Relaxed point defects in GeSi7C8 (P3m1)

Each is one defect in a periodic cell, named by the atoms that it adds and removes. Nearby atoms may have rearranged, and its site needn't be the most stable one. Unless it was free, the lattice is the bulk crystal's, which may come from another functional.

One interstitial C atom (C49Ge6Si42, charge +2), loosely relaxed in r2SCAN:
97
Lattice="0 0 10.1622 9.2794 5.3574 0 0 10.7149 0" pbc="T T T"
C 8.841 5.105 1.689
C 4.641 2.68 1.897
C 1.605 2.753 1.888
C 0.008 5.377 1.9
C 6.113 5.361 1.878
C 4.659 8.035 1.9
C 7.753 8.036 1.906
C 1.556 8.055 1.905
C 3.186 10.729 1.887
C 7.699 13.328 1.879
C 3.088 5.383 1.981
C 6.205 10.699 1.981
C 0.521 0.302 2.315
Si 3.116 1.8 2.545
Si 4.599 4.453 2.55
Si 6.192 7.141 2.547
Si 0 7.151 2.547
Si 6.155 12.472 2.55
Si 7.447 4.3 2.574
Si 1.552 4.521 2.552
Si 3.118 7.152 2.552
Si 4.691 9.8 2.552
Si 7.752 9.84 2.553
Si 0.065 2.085 2.652
Si 1.837 9.73 2.651
C 3.091 1.785 4.447
C 1.499 4.443 4.436
C 4.678 4.434 4.429
C 7.663 4.424 4.417
C 0.002 7.146 4.445
C 6.189 7.144 4.445
C 3.098 7.199 4.435
C 4.597 9.791 4.435
C 7.782 9.799 4.436
C 6.179 12.55 4.43
C 0.003 1.878 4.484
C 1.627 9.779 4.483
Si 1.57 2.7 5.105
Si 4.642 2.681 5.082
Si 0 5.355 5.084
Ge 3.094 5.361 5.102
Si 6.165 5.362 5.075
Ge 9.275 5.355 5.068
Si 1.554 8.01 5.101
Si 4.638 8.037 5.084
Si 7.713 8.056 5.101
Si 3.123 10.724 5.104
Ge 6.189 10.714 5.102
Si 7.726 13.373 5.075
C 1.555 2.684 6.99
C 4.634 2.676 6.978
C 6.167 5.362 6.963
C 1.544 8.024 6.987
C 4.638 8.032 6.982
C 7.72 8.041 6.988
C 3.102 10.72 6.99
C 9.275 10.716 6.981
C 7.727 13.375 6.963
C 3.087 5.359 7.076
C 9.267 5.351 7.058
C 6.184 10.71 7.076
Si 3.095 1.787 7.622
Si 7.679 4.434 7.564
Si 1.528 4.466 7.628
Si 4.637 4.453 7.62
Si 6.177 7.142 7.615
Si 3.094 7.153 7.632
Si 9.275 7.175 7.594
Si 1.571 9.803 7.593
Si 4.631 9.806 7.628
Si 7.741 9.819 7.633
Si 6.175 12.505 7.62
Si 9.273 12.495 7.615
C 7.612 4.395 9.445
C 3.088 1.783 9.531
C 1.486 4.437 9.511
C 4.666 4.429 9.505
C 6.185 7.139 9.529
C 3.091 7.201 9.519
C 9.277 7.208 9.502
C 1.6 9.789 9.502
C 4.586 9.783 9.511
C 7.781 9.792 9.52
C 6.168 12.543 9.505
C 9.275 12.503 9.528
Ge 9.227 5.328 9.869
Si 1.552 2.691 10.145
Si 6.148 5.351 10.129
Si 3.107 10.713 10.144
Si 7.708 13.365 10.129
Si 4.637 2.678 10.153
Ge 3.082 5.359 10.161
Si 1.549 8.035 10.153
Si 4.637 8.035 10.157
Si 7.732 8.04 10.154
Ge 6.182 10.705 10.161
Si 9.277 10.713 10.157

One interstitial C atom (C49Ge6Si42, charge +4), relaxed in r2SCAN:
97
Lattice="0 0 10.1622 9.2794 5.3574 0 0 10.7149 0" pbc="T T T"
C 1.541 2.673 1.886
C 4.625 2.67 1.87
C 0.006 5.356 1.885
C 6.186 5.374 1.87
C 1.553 8.032 1.885
C 4.642 8.042 1.884
C 7.731 8.044 1.885
C 3.086 10.712 1.886
C 7.747 13.385 1.87
C 0 0.001 1.989
C 3.091 5.356 1.99
C 6.184 10.713 1.99
Si 4.651 4.456 2.401
Si 7.719 4.457 2.403
Si 6.185 12.514 2.402
Si 3.071 1.773 2.497
Si 1.531 4.445 2.513
Si 0.021 7.131 2.497
Si 3.102 7.162 2.513
Si 6.186 7.168 2.498
Si 9.269 7.163 2.514
Si 1.558 9.804 2.513
Si 4.615 9.818 2.513
Si 7.754 9.821 2.514
C 6.18 3.569 4.344
C 3.034 1.751 4.416
C 4.904 4.311 4.387
C 7.466 4.31 4.386
C 1.519 4.405 4.412
C 0.061 7.109 4.417
C 3.134 7.19 4.411
C 6.187 7.211 4.418
C 9.243 7.189 4.411
C 1.566 9.767 4.411
C 4.576 9.826 4.411
C 7.792 9.834 4.411
C 6.187 12.804 4.389
Ge 0.065 0.037 5.121
Si 1.52 2.66 5.085
Si 0.026 5.343 5.084
Ge 3.022 5.396 5.122
Si 1.577 8.021 5.083
Si 4.641 8.066 5.084
Si 7.734 8.07 5.084
Ge 6.184 10.638 5.121
Si 3.064 10.7 5.084
Si 4.465 2.577 5.175
Si 6.188 5.557 5.172
Si 7.908 13.295 5.171
C 1.54 2.668 6.971
C 4.619 2.667 7.002
C 0.012 5.357 6.971
C 6.187 5.381 6.999
C 1.555 8.026 6.971
C 4.647 8.046 6.971
C 7.728 8.047 6.971
C 3.081 10.715 6.971
C 7.754 13.382 6.999
C 3.106 5.349 7.059
C 9.267 5.35 7.059
C 6.186 10.73 7.059
Si 3.059 1.766 7.641
Si 1.528 4.439 7.628
Si 4.648 4.46 7.634
Si 7.724 4.459 7.634
Si 0.033 7.125 7.64
Si 3.106 7.169 7.628
Si 6.186 7.18 7.641
Si 9.266 7.168 7.628
Si 1.562 9.798 7.628
Si 4.609 9.819 7.627
Si 7.761 9.82 7.627
Si 6.186 12.511 7.634
C 3.082 1.779 9.523
C 1.499 4.431 9.507
C 4.688 4.436 9.505
C 7.682 4.434 9.505
C 0.011 7.137 9.523
C 3.099 7.197 9.505
C 6.187 7.155 9.524
C 9.275 7.197 9.506
C 1.591 9.791 9.505
C 4.588 9.797 9.506
C 7.781 9.8 9.505
C 6.187 12.557 9.505
Si 1.539 2.676 10.146
Si 4.63 2.673 10.118
Si 0.005 5.351 10.145
Ge 3.09 5.359 10.146
Si 6.186 5.369 10.118
Si 1.556 8.035 10.145
Si 4.637 8.043 10.145
Si 7.737 8.045 10.145
Ge 0.004 10.716 10.146
Si 3.088 10.708 10.146
Ge 6.186 10.711 10.147
Si 7.744 13.387 10.118

One interstitial C atom (C49Ge6Si42, charge -2), loosely relaxed in r2SCAN:
97
Lattice="0 0 10.1622 9.2794 5.3574 0 0 10.7149 0" pbc="T T T"
Ge 3.077 5.358 0.018
Si 7.723 8.031 0.007
Ge 6.162 10.702 0.006
Si 7.713 13.388 0.006
Ge 9.272 16.061 0.006
C 1.545 2.681 1.837
C 4.615 2.681 1.838
C 3.078 10.614 1.762
C 6.185 5.345 1.888
C 1.52 8 1.877
C 4.632 8 1.876
C 7.725 8.025 1.905
C 9.248 10.701 1.89
C 7.707 13.383 1.905
C 3.076 5.344 1.992
C 6.159 10.703 1.99
C 9.275 16.065 1.99
Si 3.081 12.384 2.401
Si 0.039 1.801 2.55
Si 1.511 4.435 2.527
Si 4.641 4.437 2.527
Si 3.075 7.137 2.538
Si 6.183 7.124 2.526
Si 1.553 9.791 2.518
Si 4.598 9.79 2.516
Si 7.717 9.806 2.547
Si 9.247 12.48 2.526
Si 7.715 15.163 2.547
Si 6.118 12.513 2.551
C 3.072 11.976 4.076
C 0.017 1.866 4.443
C 1.424 4.51 4.408
C 4.729 4.511 4.407
C 6.213 7.121 4.429
C 3.078 7.166 4.426
C 1.526 9.646 4.397
C 4.628 9.647 4.397
C 7.742 9.796 4.434
C 9.221 12.481 4.43
C 6.139 12.581 4.444
C 7.69 15.152 4.433
Si 3.075 10.469 4.967
Ge 3.078 5.324 5.073
Si 6.214 5.377 5.067
Si 1.504 7.957 5.064
Si 4.653 7.955 5.064
Si 7.721 8.041 5.073
Ge 0.032 10.717 5.072
Ge 6.124 10.715 5.072
Si 9.22 10.734 5.067
Si 7.713 13.398 5.073
C 3.078 2.218 5.199
Si 1.431 2.842 5.204
Si 4.725 2.844 5.201
C 3.077 10.63 6.882
C 6.19 5.382 6.975
C 1.524 8.005 6.964
C 4.631 8.004 6.964
C 7.692 8.043 6.977
C 9.241 10.74 6.974
C 7.741 13.398 6.977
C 1.385 2.765 7.078
C 4.768 2.763 7.077
C 3.076 5.34 7.065
C 9.269 5.367 7.06
C 6.163 10.723 7.059
Si 3.074 1.822 7.197
Si 7.712 4.459 7.617
Si 3.076 7.143 7.608
Si 6.172 7.147 7.612
Si 1.547 9.802 7.586
Si 4.604 9.801 7.583
Si 7.718 9.818 7.616
Si 9.26 12.504 7.612
Si 1.487 4.488 7.657
Si 4.664 4.486 7.657
Si 9.226 7.166 7.658
Si 6.205 12.523 7.659
C 3.078 12.486 9.425
C 1.478 4.457 9.524
C 4.675 4.458 9.524
C 6.174 7.138 9.521
C 3.077 7.192 9.498
C 9.243 7.182 9.527
C 1.565 9.771 9.464
C 4.585 9.771 9.463
C 7.764 9.784 9.508
C 6.19 12.539 9.528
C 9.258 12.494 9.521
C 7.667 15.14 9.508
Si 1.548 2.666 10.097
Si 4.606 2.666 10.099
Si 1.534 8.028 10.141
Si 4.621 8.029 10.14
Si 3.076 10.701 10.057
Si 6.177 5.35 10.159
Si 9.257 10.706 10.16

One interstitial C atom (C49Ge6Si42, charge -4), loosely relaxed in r2SCAN:
97
Lattice="0 0 10.1622 9.2794 5.3574 0 0 10.7149 0" pbc="T T T"
Ge 3.113 5.345 0
Ge 6.187 10.736 0
Si 6.184 5.249 0.159
Si 4.737 13.449 0.161
Si 7.641 13.444 0.157
C 6.19 3.573 1.359
C 1.456 2.625 1.893
C 0.092 5.297 1.89
C 1.638 7.983 1.891
C 4.635 8.144 1.891
C 7.732 8.139 1.891
C 3.003 10.663 1.893
C 4.325 2.496 1.993
C 3.149 5.324 1.976
C 9.223 5.324 1.974
C 6.181 5.725 1.99
C 6.187 10.779 1.975
C 8.051 13.203 1.988
Si 4.799 4.371 2.409
Si 6.185 12.684 2.41
Si 7.573 15.086 2.412
Si 1.587 4.391 2.519
Si 3.174 7.141 2.519
Si 9.198 7.142 2.52
Si 1.506 9.751 2.52
Si 4.598 9.892 2.519
Si 7.772 9.891 2.518
Si 2.909 1.679 2.569
Si 0.187 7.031 2.566
Si 6.183 7.358 2.566
C 1.512 4.409 4.42
C 4.712 4.422 4.376
C 3.123 7.198 4.421
C 9.252 7.199 4.422
C 1.582 9.769 4.422
C 4.576 9.817 4.42
C 7.795 9.819 4.421
C 6.188 12.583 4.377
C 7.661 15.137 4.376
C 0.061 7.107 4.471
C 6.187 7.211 4.472
C 3.035 12.466 4.471
Ge 3.128 5.336 5.041
Si 6.187 5.361 5.02
Ge 6.187 10.753 5.042
Si 4.638 13.391 5.021
Si 7.738 13.39 5.019
Ge 9.248 16.053 5.044
Si 1.525 2.662 5.081
Si 0.026 5.343 5.08
Si 1.572 8.02 5.082
Si 4.642 8.063 5.08
Si 7.732 8.065 5.082
Si 3.069 10.702 5.08
C 6.187 5.367 6.947
C 4.632 13.387 6.947
C 7.743 13.388 6.946
C 1.539 2.675 6.978
C 0.006 5.351 6.977
C 3.092 5.358 7.036
C 1.556 8.033 6.979
C 4.638 8.043 6.978
C 7.736 8.043 6.979
C 0.002 10.714 7.038
C 3.089 10.708 6.977
C 6.188 10.712 7.036
Si 1.54 4.453 7.625
Si 4.653 4.455 7.615
Si 7.718 4.455 7.617
Si 6.186 7.138 7.633
Si 3.099 7.152 7.626
Si 9.274 7.152 7.628
Si 1.553 9.811 7.627
Si 4.628 9.82 7.626
Si 7.744 9.82 7.626
Si 3.097 12.501 7.634
Si 6.187 12.515 7.615
Si 9.275 12.501 7.632
C 1.501 4.422 9.506
C 4.67 4.446 9.468
C 0.002 7.14 9.516
C 6.186 7.145 9.516
C 3.105 7.201 9.507
C 9.268 7.2 9.509
C 1.591 9.782 9.508
C 4.582 9.802 9.507
C 7.789 9.802 9.507
C 3.092 12.498 9.517
C 6.187 12.535 9.468
C 7.699 15.159 9.469
Si 1.553 2.656 10.153
Si 0.018 5.368 10.152
Si 1.544 8.014 10.153
Si 4.66 8.043 10.152
Si 7.713 8.042 10.153
Si 3.079 10.729 10.153
Ge 9.259 16.059 10.161

One interstitial C atom (C49Ge6Si42, charge +1, atomic moments summing to 0.6 μB), loosely relaxed in r2SCAN:
97
Lattice="0 0 10.1622 9.2794 5.3574 0 0 10.7149 0" pbc="T T T"
Ge 3.079 5.354 0.005
Si 7.744 8.022 0.004
Ge 6.186 10.698 0.005
Si 9.276 10.714 0
C 8.849 15.762 1.634
C 1.598 2.746 1.9
C 4.64 2.684 1.897
C 0.007 5.381 1.903
C 6.074 5.362 1.881
C 4.66 8.036 1.902
C 7.761 8.021 1.919
C 1.561 8.067 1.902
C 3.23 10.73 1.887
C 7.682 13.333 1.882
C 3.074 5.383 1.985
C 6.218 10.692 1.985
C 0.526 11.01 2.316
Si 7.458 4.345 2.536
Si 4.587 4.459 2.546
Si 6.189 7.135 2.544
Si 3.112 7.158 2.548
Si 4.699 9.803 2.549
Si 3.117 12.512 2.54
Si 6.156 12.471 2.546
Si 9.275 12.526 2.538
Si 1.544 4.514 2.552
Si 1.83 9.778 2.612
Si 7.76 9.832 2.553
Si 0.068 2.021 2.682
C 3.089 1.79 4.447
C 1.497 4.45 4.438
C 4.674 4.438 4.428
C 7.661 4.438 4.4
C 6.189 7.149 4.447
C 0.001 7.154 4.44
C 3.098 7.204 4.434
C 4.602 9.794 4.436
C 7.783 9.805 4.439
C 6.177 12.554 4.427
C 9.278 7.259 4.52
C 1.631 9.787 4.47
Si 1.564 2.707 5.114
Si 4.64 2.684 5.078
Ge 3.091 5.366 5.1
Si 6.166 5.365 5.069
Ge 9.277 5.366 5.057
Si 1.554 8.023 5.09
Si 4.639 8.04 5.083
Si 7.717 8.064 5.113
Si 3.121 10.726 5.097
Ge 6.191 10.719 5.101
Si 9.278 10.72 5.084
Si 7.725 13.386 5.062
C 1.557 2.685 6.998
C 4.634 2.677 6.977
C 6.165 5.365 6.958
C 1.545 8.026 6.981
C 4.638 8.033 6.982
C 7.717 8.042 6.998
C 3.103 10.723 6.985
C 9.275 10.717 6.984
C 7.725 13.377 6.954
C 3.086 5.359 7.076
C 6.186 10.71 7.076
C 9.268 16.062 7.053
Si 3.095 1.788 7.627
Si 7.679 4.436 7.563
Si 1.528 4.464 7.635
Si 4.637 4.454 7.619
Si 6.179 7.142 7.622
Si 3.093 7.154 7.632
Si 9.275 7.165 7.604
Si 1.572 9.806 7.595
Si 4.631 9.808 7.628
Si 7.742 9.817 7.64
Si 6.175 12.506 7.619
Si 9.273 12.5 7.613
C 7.599 4.389 9.427
C 0 1.825 9.506
C 1.482 4.432 9.516
C 4.663 4.426 9.503
C 6.185 7.135 9.533
C 3.092 7.195 9.519
C 1.615 9.784 9.49
C 4.591 9.778 9.508
C 7.785 9.783 9.526
C 3.089 12.496 9.534
C 6.167 12.535 9.505
C 9.274 12.506 9.528
Ge 9.227 16.001 9.913
Si 6.147 5.346 10.135
Si 7.702 13.37 10.135
Si 1.543 2.678 10.157
Si 1.553 8.04 10.155
Si 4.638 8.032 10.161
Si 3.115 10.711 10.15
Si 4.636 13.39 10.155

One interstitial C atom (C49Ge6Si42, charge +3, atomic moments summing to 0.6 μB), relaxed in r2SCAN:
97
Lattice="0 0 10.1622 9.2794 5.3574 0 0 10.7149 0" pbc="T T T"
C 1.543 2.674 1.887
C 4.628 2.671 1.869
C 0.005 5.356 1.887
C 6.186 5.372 1.87
C 1.552 8.032 1.888
C 4.641 8.041 1.887
C 7.732 8.042 1.889
C 3.087 10.713 1.888
C 7.746 13.386 1.869
C 0.001 0.001 1.982
C 3.09 5.358 1.981
C 6.185 10.712 1.981
Si 4.651 4.457 2.438
Si 7.719 4.456 2.441
Si 6.186 12.514 2.439
Si 3.078 1.777 2.497
Si 1.535 4.449 2.516
Si 0.014 7.134 2.498
Si 3.101 7.157 2.517
Si 6.186 7.16 2.498
Si 9.271 7.158 2.517
Si 1.554 9.807 2.517
Si 4.621 9.819 2.516
Si 7.749 9.822 2.517
C 6.179 3.569 4.301
C 3.043 1.756 4.418
C 4.862 4.336 4.364
C 7.509 4.335 4.366
C 1.523 4.41 4.415
C 0.051 7.114 4.419
C 3.132 7.184 4.415
C 6.188 7.201 4.419
C 9.245 7.185 4.415
C 1.563 9.77 4.415
C 4.581 9.827 4.415
C 7.787 9.836 4.415
C 6.187 12.757 4.365
Ge 0.028 0.016 5.121
Si 1.52 2.661 5.08
Si 0.027 5.343 5.079
Ge 3.062 5.372 5.122
Si 1.576 8.019 5.08
Si 4.642 8.066 5.079
Si 7.733 8.07 5.08
Si 3.064 10.7 5.08
Ge 6.184 10.681 5.122
Si 4.488 2.59 5.162
Si 6.189 5.531 5.159
Si 7.885 13.308 5.158
C 1.542 2.67 6.97
C 4.625 2.67 6.995
C 0.01 5.357 6.969
C 6.187 5.376 6.992
C 1.553 8.028 6.97
C 4.644 8.045 6.97
C 7.729 8.046 6.97
C 3.083 10.714 6.97
C 7.749 13.384 6.992
C 3.101 5.352 7.067
C 9.271 5.353 7.067
C 6.185 10.724 7.067
Si 3.063 1.768 7.635
Si 1.53 4.443 7.627
Si 4.647 4.46 7.634
Si 7.724 4.459 7.634
Si 0.028 7.126 7.633
Si 3.102 7.166 7.628
Si 6.186 7.176 7.634
Si 9.269 7.166 7.628
Si 1.561 9.802 7.628
Si 4.613 9.818 7.627
Si 7.757 9.819 7.628
Si 6.186 12.509 7.634
C 3.085 1.78 9.52
C 1.497 4.431 9.505
C 4.689 4.436 9.504
C 7.681 4.434 9.504
C 0.009 7.138 9.52
C 3.098 7.199 9.505
C 6.187 7.153 9.52
C 9.276 7.199 9.506
C 1.592 9.791 9.506
C 4.587 9.795 9.505
C 7.782 9.798 9.505
C 6.187 12.558 9.504
Si 1.539 2.678 10.147
Si 4.633 2.675 10.128
Si 0.004 5.351 10.147
Si 6.187 5.366 10.128
Si 1.556 8.036 10.148
Si 4.636 8.042 10.147
Si 7.738 8.044 10.148
Si 3.089 10.708 10.147
Si 7.741 13.389 10.128
Ge 0.004 0.002 10.152
Ge 3.089 5.359 10.151
Ge 6.186 10.71 10.151

One interstitial C atom (C49Ge6Si42, charge -1, atomic moments summing to 0.5 μB), loosely relaxed in r2SCAN:
97
Lattice="0 0 10.1622 9.2794 5.3574 0 0 10.7149 0" pbc="T T T"
Ge 3.078 5.356 0.017
Si 7.72 8.03 0
Ge 6.166 10.702 0.001
Si 7.715 13.387 0
Ge 9.269 16.06 0.001
C 3.078 10.619 1.774
C 1.538 2.667 1.856
C 4.617 2.667 1.855
C 6.181 5.341 1.89
C 1.522 7.996 1.873
C 4.632 7.995 1.872
C 7.72 8.025 1.901
C 9.251 10.699 1.89
C 7.713 13.382 1.9
C 3.076 5.34 1.993
C 6.162 10.702 1.986
C 9.271 16.06 1.986
Si 3.077 12.397 2.364
Si 0.011 1.797 2.541
Si 1.512 4.439 2.531
Si 4.638 4.439 2.531
Si 3.076 7.135 2.536
Si 6.181 7.121 2.523
Si 1.544 9.773 2.504
Si 4.609 9.772 2.503
Si 7.72 9.805 2.545
Si 6.141 12.511 2.54
Si 9.251 12.479 2.524
Si 7.711 15.161 2.544
C 3.084 11.989 4.105
C 0.016 1.865 4.436
C 7.684 4.44 4.432
C 1.429 4.517 4.411
C 4.721 4.514 4.411
C 6.209 7.129 4.428
C 3.078 7.179 4.423
C 1.526 9.674 4.389
C 4.63 9.669 4.388
C 7.748 9.8 4.433
C 9.225 12.489 4.428
C 6.137 12.58 4.437
Si 3.081 10.442 5.002
Ge 3.077 5.34 5.079
Si 6.211 5.382 5.07
Si 1.504 7.971 5.062
Si 4.653 7.969 5.062
Si 7.722 8.043 5.072
Ge 0.018 10.719 5.078
Ge 6.138 10.718 5.078
Si 9.223 10.742 5.07
Si 7.712 13.401 5.071
C 3.072 2.2 5.196
Si 1.414 2.859 5.204
Si 4.736 2.856 5.203
C 3.08 10.628 6.895
C 6.189 5.38 6.976
C 1.523 8.01 6.962
C 4.632 8.008 6.961
C 7.696 8.042 6.975
C 9.244 10.739 6.976
C 7.737 13.398 6.975
C 1.396 2.761 7.071
C 4.757 2.759 7.07
C 3.076 5.343 7.069
C 9.27 5.366 7.061
C 6.164 10.723 7.061
Si 3.075 1.816 7.215
Si 7.711 4.459 7.618
Si 3.076 7.145 7.608
Si 6.173 7.146 7.611
Si 1.543 9.799 7.592
Si 4.61 9.797 7.592
Si 7.72 9.818 7.618
Si 9.259 12.504 7.611
Si 1.49 4.49 7.661
Si 4.661 4.488 7.661
Si 9.227 7.165 7.656
Si 6.205 12.522 7.655
C 3.076 12.481 9.43
C 1.479 4.45 9.531
C 4.674 4.451 9.53
C 6.175 7.134 9.519
C 3.077 7.19 9.496
C 9.246 7.182 9.526
C 1.566 9.77 9.47
C 4.586 9.768 9.47
C 7.765 9.784 9.508
C 6.188 12.54 9.526
C 9.258 12.492 9.519
C 7.666 15.139 9.508
Si 1.548 2.66 10.098
Si 4.607 2.66 10.097
Si 1.533 8.024 10.136
Si 4.622 8.023 10.135
Si 3.077 10.697 10.057
Si 6.177 5.348 10.158
Si 9.257 10.705 10.158

One interstitial Si atom (C48Ge6Si43, charge +4), loosely relaxed in r2SCAN:
97
Lattice="0 0 10.1622 9.2794 5.3574 0 0 10.7149 0" pbc="T T T"
Si 1.516 2.678 0.004
Si 0.013 5.329 0.004
Ge 3.073 5.366 0.03
Si 1.58 8.037 0.004
Si 4.623 8.059 0.003
Si 7.751 8.062 0.005
Ge 0.019 10.725 0.031
Si 3.078 10.686 0.004
Ge 6.185 10.692 0.03
Si 6.191 14.286 1.09
C 1.562 2.686 1.902
C 4.706 2.716 1.875
C 6.188 5.281 1.877
C 1.534 8.045 1.902
C 4.639 8.016 1.902
C 7.736 8.02 1.903
C 3.108 10.721 1.903
C 9.263 10.721 1.903
C 7.669 13.431 1.875
C 3.063 5.373 2.004
C 0.031 10.731 2.005
C 6.185 10.679 2.004
Si 0.014 1.81 2.571
Si 1.515 4.461 2.57
Si 0.03 7.125 2.552
Si 3.079 7.167 2.57
Si 6.186 7.178 2.553
Si 1.575 9.819 2.571
Si 4.623 9.794 2.571
Si 7.747 9.797 2.571
Si 3.061 12.48 2.552
Si 4.538 4.52 2.665
Si 7.834 4.523 2.666
Si 6.184 12.383 2.665
C 0.004 1.841 4.446
C 1.493 4.437 4.445
C 6.187 7.129 4.443
C 3.089 7.198 4.445
C 1.596 9.797 4.446
C 4.59 9.787 4.446
C 7.779 9.79 4.446
C 3.104 12.505 4.442
C 9.269 12.506 4.442
C 4.681 4.44 4.485
C 6.187 12.548 4.485
C 7.689 15.153 4.485
Si 1.54 2.686 5.084
Ge 3.068 5.37 5.126
Si 6.186 5.365 5.103
Si 1.554 8.045 5.085
Si 4.628 8.035 5.084
Si 7.746 8.037 5.085
Ge 0.024 10.728 5.127
Si 3.097 10.703 5.085
Ge 6.185 10.685 5.126
Si 9.274 10.703 5.085
Si 4.633 13.388 5.102
Si 7.741 13.388 5.101
C 1.542 2.675 6.981
C 4.631 2.673 7.002
C 0.003 5.354 6.982
C 6.185 5.366 7.003
C 1.551 8.033 6.981
C 4.64 8.039 6.981
C 7.734 8.04 6.982
C 3.089 10.711 6.982
C 7.741 13.387 7.002
C 3.092 5.355 7.104
C 9.277 5.355 7.106
C 6.185 10.714 7.105
Si 1.531 4.448 7.631
Si 4.651 4.455 7.602
Si 0.03 7.125 7.583
Si 3.098 7.16 7.631
Si 6.186 7.176 7.584
Si 9.273 7.16 7.631
Si 1.559 9.807 7.632
Si 4.619 9.815 7.631
Si 7.75 9.816 7.632
Si 3.062 12.482 7.584
Si 6.185 12.515 7.601
Si 7.716 15.169 7.601
C 1.504 4.42 9.524
C 0.07 7.102 9.5
C 3.11 7.195 9.523
C 6.187 7.221 9.501
C 9.264 7.197 9.523
C 1.585 9.781 9.523
C 4.581 9.805 9.524
C 7.786 9.809 9.524
C 3.024 12.459 9.501
C 4.706 4.425 9.552
C 6.187 12.579 9.553
C 7.661 15.136 9.554
Si 4.516 2.607 10.006
Si 6.186 5.499 10.007
Si 7.859 13.32 10.005

One interstitial Si atom (C48Ge6Si43, charge +3, atomic moments summing to 0.5 μB), loosely relaxed in r2SCAN:
97
Lattice="0 0 10.1622 9.2794 5.3574 0 0 10.7149 0" pbc="T T T"
Ge 3.07 5.369 0.007
Ge 0.022 10.726 0.008
Ge 6.186 10.688 0.007
Si 6.185 14.284 1.281
C 1.564 2.69 1.899
C 6.188 5.314 1.909
C 1.532 8.049 1.899
C 4.637 8.013 1.9
C 7.737 8.016 1.9
C 3.112 10.722 1.899
C 9.259 10.721 1.899
C 4.674 13.412 1.911
C 7.696 13.415 1.909
C 0.038 0.021 1.995
C 3.053 5.379 1.994
C 6.186 10.668 1.994
Si 0.018 1.814 2.562
Si 1.509 4.463 2.562
Si 0.031 7.124 2.559
Si 3.074 7.172 2.562
Si 6.186 7.177 2.559
Si 1.58 9.821 2.562
Si 4.621 9.789 2.562
Si 7.749 9.79 2.562
Si 3.062 12.481 2.558
Si 4.513 4.535 2.683
Si 7.857 4.536 2.683
Si 6.184 12.354 2.683
C 0.006 1.844 4.44
C 1.49 4.437 4.439
C 6.187 7.137 4.449
C 3.089 7.201 4.439
C 1.599 9.797 4.439
C 4.589 9.785 4.439
C 7.781 9.787 4.438
C 3.097 12.502 4.447
C 9.275 12.502 4.448
C 4.675 4.443 4.492
C 6.187 12.541 4.493
C 7.694 15.156 4.494
Si 1.541 2.687 5.087
Ge 3.058 5.376 5.125
Si 6.186 5.37 5.107
Si 1.554 8.045 5.087
Si 4.628 8.035 5.088
Si 7.746 8.036 5.088
Ge 0.034 10.733 5.126
Si 3.099 10.703 5.086
Ge 6.186 10.674 5.126
Si 9.273 10.703 5.087
Si 4.628 13.386 5.106
Si 7.745 13.385 5.107
C 1.546 2.68 6.981
C 6.186 5.365 6.995
C 1.548 8.038 6.982
C 4.637 8.034 6.982
C 7.736 8.035 6.982
C 3.095 10.712 6.981
C 9.278 10.711 6.982
C 4.633 13.388 6.995
C 7.74 13.388 6.995
C 0.012 0.006 7.087
C 3.08 5.363 7.087
C 6.186 10.699 7.088
Si 0.001 1.804 7.633
Si 1.527 4.453 7.633
Si 4.637 4.464 7.598
Si 0.021 7.129 7.596
Si 3.091 7.162 7.633
Si 6.186 7.166 7.596
Si 1.564 9.812 7.633
Si 4.621 9.809 7.633
Si 7.749 9.809 7.633
Si 3.072 12.487 7.595
Si 6.186 12.498 7.598
Si 7.733 15.179 7.598
C 1.492 4.428 9.522
C 4.664 4.449 9.501
C 0.039 7.119 9.509
C 3.097 7.203 9.522
C 6.186 7.186 9.509
C 9.276 7.203 9.523
C 1.597 9.788 9.522
C 4.583 9.791 9.522
C 7.786 9.794 9.522
C 3.055 12.478 9.507
C 6.187 12.528 9.501
C 7.707 15.163 9.498
Si 6.187 5.427 10.011
Si 4.578 13.356 10.01
Si 7.795 13.357 10.01
Si 1.533 2.682 10.158
Si 0.001 5.341 10.158
Si 1.562 8.042 10.158
Si 4.628 8.043 10.159
Si 7.746 8.045 10.158
Si 3.091 10.699 10.158
